Relaxed point defects in HgZn2Te3 (Cmc21)

Each is one defect in a periodic cell, named by the atoms that it adds and removes. Nearby atoms may have rearranged, and its site needn't be the most stable one. Unless it was free, the lattice is the bulk crystal's, which may come from another functional.

Hg in place of one Te atom (Hg9Te23Zn16, charge -2), relaxed in r2SCAN+rVV10:
48
Lattice="0 7.6011 -7.224 0 7.6011 7.224 13.1528 0 0" pbc="T T T"
Te 8.831 8.753 -4.753
Te 4.438 8.775 -4.617
Te 6.416 5.139 -4.432
Te 1.975 5.235 -4.422
Zn 11.234 9.646 -4.04
Zn 8.683 6.273 -3.792
Zn 4.185 6.321 -3.604
Hg 11.749 6.977 -3.571
Hg 0.798 8.638 -3.585
Hg 6.657 10.17 -3.617
Zn 2.677 10.278 -3.4
Te 11.042 10.166 -1.255
Te 10.789 2.64 -1.147
Te 8.965 6.404 -1.118
Te 8.926 13.977 -1.108
Te 6.568 2.417 -0.888
Te 2.132 2.504 -0.871
Te 0.107 6.115 -0.868
Te 4.253 6.428 -0.939
Te 4.265 14.036 -0.934
Te 6.67 10.002 -0.798
Te 2.442 10.338 -0.764
Te 0.011 14.045 -0.648
Zn 8.821 1.256 -0.176
Zn 8.992 8.878 -0.205
Zn 11.046 12.597 -0.225
Zn 4.308 1.33 -0.069
Zn 11.026 5.035 -0.058
Hg 6.641 5.146 -0.108
Hg 0.076 8.774 -0.009
Hg 6.614 12.749 -0.046
Zn 2.259 4.938 0.054
Zn 4.423 8.866 0.082
Zn 2.18 12.768 0.196
Hg 12.759 1.705 0.965
Te 10.547 12.318 2.34
Te 8.941 8.635 2.465
Te 10.926 4.797 2.584
Te 2.304 4.992 2.711
Te 4.212 8.871 2.717
Te 6.548 5.241 2.752
Te 0.064 8.967 2.811
Zn 8.88 6.205 3.489
Hg 6.698 10.003 3.5
Zn 10.92 10.023 3.504
Zn 4.313 6.402 3.642
Zn 2.179 10.37 3.701
Hg 13.069 6.264 3.789

Hg in place of one Te atom (Hg9Te23Zn16, charge +1, atomic moments summing to 0.6 μB), relaxed in r2SCAN+rVV10:
48
Lattice="0 7.6011 -7.224 0 7.6011 7.224 13.1528 0 0" pbc="T T T"
Te 10.678 4.883 -4.634
Te 8.871 8.742 -4.597
Te 4.217 8.799 -4.589
Te 2.231 5.057 -4.545
Te 6.515 5.21 -4.397
Hg 0.124 9.152 -4.217
Hg 12.895 6.407 -3.799
Zn 8.747 6.307 -3.591
Zn 4.297 6.355 -3.601
Hg 6.537 10.091 -3.583
Zn 2.382 10.365 -3.586
Zn 10.659 10.245 -3.534
Te 4.284 6.4 -0.97
Te 8.897 6.368 -0.969
Te 10.914 10.129 -0.968
Te 2.341 10.207 -0.962
Te 4.284 13.997 -0.973
Te 8.898 13.975 -1.003
Te 2.385 2.63 -0.942
Te 10.822 2.603 -0.941
Te 0.014 6.172 -0.883
Te 6.6 2.39 -0.793
Te 6.615 9.989 -0.777
Te 0.009 13.727 -0.703
Hg 0.04 1.257 -0.46
Zn 4.396 1.215 0.001
Zn 8.802 1.196 -0.011
Zn 2.228 5.093 -0.004
Hg 6.58 5.09 0.014
Zn 10.97 5.07 -0.01
Hg 0.099 8.792 0.043
Zn 4.388 8.828 -0.002
Zn 8.831 8.804 -0.008
Zn 10.878 12.584 -0.019
Hg 6.593 12.693 0.018
Zn 2.303 12.631 0.065
Te 10.9 4.985 2.629
Te 2.331 5.124 2.622
Te 8.879 8.75 2.631
Te 4.272 8.835 2.636
Te 6.575 5.181 2.827
Te 0.014 9.016 2.848
Zn 8.809 6.314 3.591
Zn 4.394 6.415 3.624
Hg 6.594 10.111 3.607
Zn 10.897 10.09 3.618
Zn 2.251 10.207 3.611
Hg 0.016 6.327 3.694

Hg in place of one Te atom (Hg9Te23Zn16, charge -1, atomic moments summing to 0.6 μB), relaxed in r2SCAN+rVV10:
48
Lattice="0 7.6011 -7.224 0 7.6011 7.224 13.1528 0 0" pbc="T T T"
Te 8.829 8.724 -4.717
Te 4.495 8.821 -4.614
Te 6.408 5.13 -4.434
Te 2.016 5.231 -4.419
Zn 11.167 9.736 -4.046
Zn 8.642 6.264 -3.749
Hg 0.955 8.6 -3.668
Zn 4.217 6.369 -3.615
Hg 11.963 6.805 -3.613
Hg 6.719 10.208 -3.58
Zn 2.744 10.356 -3.416
Te 11.022 10.123 -1.295
Te 10.821 2.624 -1.079
Te 8.923 6.381 -1.1
Te 8.915 13.984 -1.095
Te 4.246 6.451 -0.955
Te 6.55 2.424 -0.882
Te 0.049 6.195 -0.87
Te 4.253 14.068 -0.942
Te 2.058 2.497 -0.832
Te 6.67 10.007 -0.779
Te 2.44 10.369 -0.799
Te 0.007 13.988 -0.687
Zn 11.011 12.573 -0.263
Zn 8.972 8.847 -0.187
Zn 8.787 1.261 -0.148
Zn 4.27 1.37 -0.062
Zn 10.981 5.049 -0.064
Hg 6.592 5.133 -0.08
Zn 2.257 4.955 -0.024
Hg 0.092 8.863 -0.006
Hg 6.584 12.76 -0.038
Zn 4.407 8.88 0.077
Zn 2.215 12.788 0.205
Hg 12.477 1.211 0.998
Te 10.524 12.344 2.348
Te 8.983 8.662 2.489
Te 10.957 4.813 2.573
Te 2.305 5.029 2.655
Te 4.208 8.881 2.711
Te 6.564 5.262 2.761
Te 0.082 9.012 2.8
Zn 8.898 6.216 3.5
Hg 6.691 9.993 3.506
Zn 4.316 6.415 3.638
Zn 10.958 10.048 3.557
Hg 13.116 6.326 3.721
Zn 2.203 10.361 3.754

Zn in place of one Te atom (Hg8Te23Zn17, charge +2), relaxed in r2SCAN+rVV10:
48
Lattice="0 7.6011 -7.224 0 7.6011 7.224 13.1528 0 0" pbc="T T T"
Zn 12.36 8.48 -4.757
Te 10.752 4.984 -4.651
Te 2.346 5.038 -4.598
Te 4.282 8.76 -4.642
Te 8.825 8.776 -4.648
Te 6.562 5.187 -4.424
Hg 13.106 6.046 -3.627
Zn 4.385 6.36 -3.566
Zn 8.749 6.357 -3.603
Hg 6.523 10.154 -3.571
Zn 10.678 10.241 -3.615
Zn 2.724 10.418 -3.492
Te 2.31 2.597 -0.95
Te 10.81 2.622 -0.986
Te 4.29 6.399 -0.962
Te 8.882 6.393 -0.993
Te 2.335 10.198 -0.964
Te 10.854 10.178 -1.037
Te 4.29 14.006 -1.012
Te 8.891 13.989 -1.025
Te 6.576 2.411 -0.84
Te 0.014 6.225 -0.845
Te 6.6 9.989 -0.785
Te 0.019 13.74 -0.754
Hg 13.126 1.26 -0.243
Zn 4.381 1.236 -0.064
Zn 8.769 1.219 -0.077
Zn 10.933 5.079 -0.054
Zn 10.894 12.624 -0.066
Zn 2.25 5.058 -0.043
Hg 6.589 5.08 0.006
Zn 4.382 8.828 0.009
Zn 8.825 8.818 -0.025
Hg 13.143 8.901 -0.034
Zn 2.303 12.648 -0.01
Hg 6.584 12.7 -0.013
Te 10.901 4.992 2.584
Te 2.278 5.061 2.599
Te 4.272 8.832 2.638
Te 8.93 8.779 2.605
Te 6.582 5.217 2.804
Te 0.027 9.033 2.779
Zn 8.832 6.332 3.572
Zn 4.359 6.393 3.578
Hg 13.134 6.367 3.649
Hg 6.616 10.085 3.574
Zn 10.943 10.133 3.58
Zn 2.248 10.181 3.61

Zn in place of one Te atom (Hg8Te23Zn17, charge -2), relaxed in r2SCAN+rVV10:
48
Lattice="0 7.6011 -7.224 0 7.6011 7.224 13.1528 0 0" pbc="T T T"
Te 4.393 8.783 -4.647
Te 9.007 8.811 -4.616
Te 11.153 5.185 -4.523
Te 6.664 5.181 -4.434
Zn 12.906 9.515 -4.359
Hg 1.224 7.423 -3.871
Zn 4.407 6.297 -3.699
Zn 8.961 6.318 -3.701
Hg 6.718 10.071 -3.667
Zn 2.251 9.889 -3.513
Zn 10.924 10.368 -3.517
Te 13.096 6.161 -1.081
Te 2.158 2.483 -1.006
Te 10.897 2.544 -1.027
Te 4.183 6.309 -1.031
Te 8.842 6.375 -1.035
Te 4.216 13.974 -1.033
Te 8.882 13.996 -0.978
Te 2.25 10.126 -0.918
Te 10.713 10.193 -0.896
Te 13.105 13.619 -0.94
Te 6.543 2.36 -0.825
Te 6.489 9.969 -0.827
Zn 4.263 1.267 -0.091
Zn 8.841 1.281 -0.054
Zn 2.054 4.951 -0.116
Zn 10.929 4.998 -0.127
Zn 2.184 12.598 -0.055
Hg 6.536 5.081 -0.043
Zn 4.283 8.746 -0.045
Hg 13.02 8.72 -0.022
Zn 8.699 8.795 -0.012
Hg 6.547 12.708 -0.043
Zn 10.901 12.601 0.119
Hg 13.104 0.902 0.567
Te 10.671 5.105 2.527
Te 2.186 4.741 2.56
Te 4.178 8.677 2.609
Te 8.85 8.892 2.621
Te 2.37 12.496 2.569
Te 6.535 5.203 2.798
Te 13.08 8.962 2.787
Zn 4.214 6.191 3.549
Hg 13.075 6.207 3.504
Zn 8.738 6.469 3.607
Zn 2.17 10.07 3.617
Hg 6.469 10.061 3.571
Zn 10.89 10.334 3.579

Zn in place of one Te atom (Hg8Te23Zn17, charge -4), loosely relaxed in r2SCAN+rVV10:
48
Lattice="0 7.6011 -7.224 0 7.6011 7.224 13.1528 0 0" pbc="T T T"
Te 4.21 8.785 -4.675
Te 10.83 5.013 -4.637
Te 8.882 8.804 -4.562
Te 2.239 5.021 -4.529
Te 6.536 5.186 -4.461
Te 0.038 9.023 -4.434
Zn 8.771 6.325 -3.626
Zn 4.312 6.369 -3.619
Hg 6.456 10.036 -3.527
Zn 10.965 10.141 -3.542
Hg 13.126 6.324 -3.425
Zn 2.196 10.223 -3.362
Zn 3.41 10.774 -1.379
Te 10.729 2.594 -1.04
Te 4.259 6.39 -0.979
Te 8.877 6.39 -0.976
Te 8.835 13.894 -0.994
Te 2.253 2.558 -0.941
Te 11.103 10.08 -0.927
Te 4.088 13.974 -0.94
Te 6.639 2.35 -0.815
Te 13.145 13.768 -0.843
Te 13.061 6.352 -0.657
Hg 1.194 9.481 -0.719
Te 6.531 9.846 -0.723
Zn 4.391 1.209 -0.085
Zn 2.121 5.069 -0.112
Zn 8.911 8.953 -0.142
Zn 10.937 12.548 -0.106
Hg 6.399 12.598 -0.138
Zn 8.809 1.128 0.014
Hg 12.998 1.223 0.001
Zn 10.95 4.999 -0.035
Hg 6.527 5.087 -0.011
Zn 3.768 8.855 0.036
Zn 1.92 12.054 0.058
Te 2.236 5.021 2.531
Te 10.81 4.966 2.625
Te 8.907 8.774 2.573
Te 13.137 9.08 2.572
Te 4.208 8.798 2.697
Te 6.507 5.182 2.845
Hg 13.134 6.478 3.55
Zn 10.971 10.135 3.55
Zn 8.768 6.334 3.575
Hg 6.571 10.055 3.567
Zn 4.236 6.352 3.654
Zn 2.119 10.156 3.658

Zn in place of one Te atom (Hg8Te23Zn17, charge +1, atomic moments summing to 0.6 μB), relaxed in r2SCAN+rVV10:
48
Lattice="0 7.6011 -7.224 0 7.6011 7.224 13.1528 0 0" pbc="T T T"
Te 10.797 4.967 -4.669
Te 4.283 8.738 -4.659
Te 8.859 8.749 -4.673
Te 2.25 5.049 -4.597
Zn 12.501 8.605 -4.624
Te 6.545 5.17 -4.441
Zn 8.772 6.301 -3.66
Zn 4.328 6.308 -3.612
Hg 13.063 6.324 -3.554
Hg 6.551 10.12 -3.613
Zn 10.658 10.236 -3.58
Zn 2.727 10.395 -3.496
Te 10.821 2.609 -1.058
Te 2.313 2.585 -0.998
Te 4.298 6.408 -0.993
Te 8.896 6.402 -1.032
Te 2.308 10.188 -0.968
Te 10.882 10.184 -1.016
Te 4.274 13.978 -1.01
Te 8.909 13.98 -1.038
Te 6.582 2.385 -0.839
Te 0.025 6.126 -0.764
Te 6.594 9.997 -0.815
Te 0.018 13.879 -0.737
Zn 4.355 1.226 -0.089
Zn 8.821 1.232 -0.11
Zn 10.895 5.018 -0.067
Zn 8.821 8.83 -0.063
Zn 10.962 12.65 -0.074
Zn 2.309 5.013 -0.049
Hg 6.603 5.082 -0.041
Zn 4.375 8.833 -0.007
Hg 13.14 8.801 -0.019
Zn 2.227 12.653 -0.015
Hg 6.598 12.715 -0.034
Hg 13.149 1.469 0.176
Te 2.273 5.036 2.596
Te 10.901 4.969 2.58
Te 8.91 8.745 2.573
Te 4.256 8.82 2.626
Te 6.571 5.196 2.774
Te 0.008 9.016 2.782
Zn 10.907 10.134 3.541
Zn 8.824 6.299 3.558
Zn 4.347 6.372 3.577
Hg 6.613 10.062 3.564
Zn 2.222 10.197 3.583
Hg 13.125 6.355 3.698

Zn in place of one Te atom (Hg8Te23Zn17, charge -1, atomic moments summing to 0.6 μB), relaxed in r2SCAN+rVV10:
48
Lattice="0 7.6011 -7.224 0 7.6011 7.224 13.1528 0 0" pbc="T T T"
Te 2.288 4.969 -4.592
Te 4.393 8.74 -4.65
Te 8.934 8.756 -4.636
Te 11.135 5.172 -4.542
Zn 12.913 9.445 -4.538
Te 6.635 5.124 -4.432
Zn 4.396 6.263 -3.686
Zn 8.924 6.251 -3.717
Hg 6.67 10.088 -3.648
Zn 10.836 10.268 -3.614
Hg 1.096 7.446 -3.504
Zn 2.301 9.862 -3.52
Te 10.784 2.584 -1.079
Te 8.841 6.385 -1.053
Te 2.237 2.516 -1.014
Te 13.113 6.124 -0.99
Te 4.194 6.334 -1.015
Te 10.824 10.179 -0.979
Te 4.227 13.951 -1.026
Te 8.882 13.968 -1.003
Te 2.261 10.183 -0.912
Te 6.536 2.36 -0.846
Te 6.518 9.966 -0.828
Te 13.108 13.767 -0.803
Zn 4.301 1.219 -0.083
Zn 8.791 1.235 -0.062
Zn 2.117 4.954 -0.052
Zn 10.88 5.009 -0.109
Hg 6.546 5.078 -0.054
Zn 8.766 8.823 -0.073
Hg 13.105 8.715 0.019
Zn 4.299 8.775 -0.034
Zn 2.189 12.649 0.015
Hg 6.553 12.687 -0.03
Zn 10.897 12.591 0.096
Hg 13.041 1.242 0.256
Te 10.757 5.059 2.547
Te 2.158 4.728 2.616
Te 4.165 8.67 2.611
Te 8.885 8.834 2.569
Te 6.536 5.192 2.782
Te 13.093 8.969 2.815
Hg 6.501 9.997 3.543
Zn 10.883 10.315 3.51
Zn 4.217 6.181 3.558
Hg 13.103 6.258 3.629
Zn 8.758 6.412 3.584
Zn 2.181 10.117 3.585

Zn in place of one Te atom (Hg8Te23Zn17, charge -3, atomic moments summing to 0.6 μB), loosely relaxed in r2SCAN+rVV10:
48
Lattice="0 7.6011 -7.224 0 7.6011 7.224 13.1528 0 0" pbc="T T T"
Te 4.202 8.77 -4.673
Te 10.805 4.995 -4.633
Te 8.875 8.8 -4.577
Te 2.237 4.979 -4.492
Te 6.525 5.193 -4.453
Te 0.018 9.005 -4.428
Zn 8.765 6.331 -3.628
Zn 4.306 6.366 -3.614
Zn 10.939 10.149 -3.555
Hg 13.078 6.305 -3.462
Hg 6.475 10.023 -3.549
Zn 2.196 10.216 -3.443
Zn 3.472 10.775 -1.494
Te 10.8 2.57 -1.016
Te 8.854 6.365 -0.98
Te 4.175 6.511 -0.972
Te 8.848 13.953 -0.994
Te 2.251 2.557 -0.93
Te 11.047 10.088 -0.939
Te 4.116 13.902 -0.95
Te 6.561 2.381 -0.818
Hg 1.147 9.578 -0.755
Te 0.046 13.651 -0.813
Te 13.077 6.383 -0.692
Te 6.553 9.847 -0.733
Zn 4.346 1.175 -0.068
Zn 2.11 5.078 -0.114
Zn 8.909 8.899 -0.108
Zn 10.906 12.545 -0.09
Hg 6.484 12.593 -0.122
Hg 13.063 1.138 0.008
Zn 8.776 1.211 -0.006
Zn 10.962 5.02 -0.046
Hg 6.452 5.147 -0.038
Zn 3.854 9.015 0.127
Zn 2.117 12.119 0.126
Te 2.218 5.011 2.521
Te 10.818 4.975 2.62
Te 8.892 8.778 2.593
Te 13.122 9.039 2.574
Te 4.195 8.774 2.744
Te 6.512 5.161 2.823
Zn 4.243 6.29 3.626
Zn 8.767 6.329 3.573
Hg 13.128 6.454 3.587
Hg 6.571 10.074 3.562
Zn 10.973 10.128 3.564
Zn 2.083 10.11 3.68
